Relaxed structures: Fm-3m Au(100) on R-3m CuAlO2(01-12)

2 cells of Au(100) on 1 of CuAlO2(01-12), with [011] along [2-1-10]; the film is strained by +1.1% and −2.5% in the plane and +1.0% along its normal. The learned potential PET-MAD placed the film on the substrate, for up to three pairs of terminations. DFT then relaxed up to 6 Å on each side of the interface, with the rest of the substrate held and the rest of the film rigid, and the same atoms of each slab alone.

The slab of R-3m CuAlO2(01-12) alone (8 Al, 8 Cu and 16 O atoms), relaxed in r2SCAN+rVV10:
32
Lattice="2.8343 0 0 0 5.8806 0 0 0 30.72" pbc="T T F"
O 1.416 2.818 6.617
Cu 1.417 1.032 7.105
Al 2.834 3.791 7.182
O 1.416 5.087 7.526
O 2.833 3.541 9.015
Cu 0.001 1.752 9.486
Al 1.416 4.711 9.456
O 2.834 5.853 9.964
O 1.417 4.255 11.312
Cu 1.417 2.466 11.822
Al 0 5.406 11.822
O 1.417 0.677 12.34
O 0 4.937 13.661
Al 1.417 0.208 14.18
Cu 0 3.148 14.18
O 0 1.36 14.698
O 1.417 5.62 16.019
Al 0 0.891 16.537
Cu 1.417 3.832 16.537
O 1.417 2.043 17.055
O 0 0.422 18.377
Al 1.417 1.574 18.895
Cu 0 4.515 18.895
O 0 2.725 19.409
O 1.416 1.122 20.754
Cu 1.417 5.22 21.225
Al 2.833 2.262 21.262
O 1.416 3.432 21.706
O 2.833 1.881 23.186
Al 1.416 3.181 23.529
Cu 2.833 0.051 23.593
O 2.833 4.15 24.098
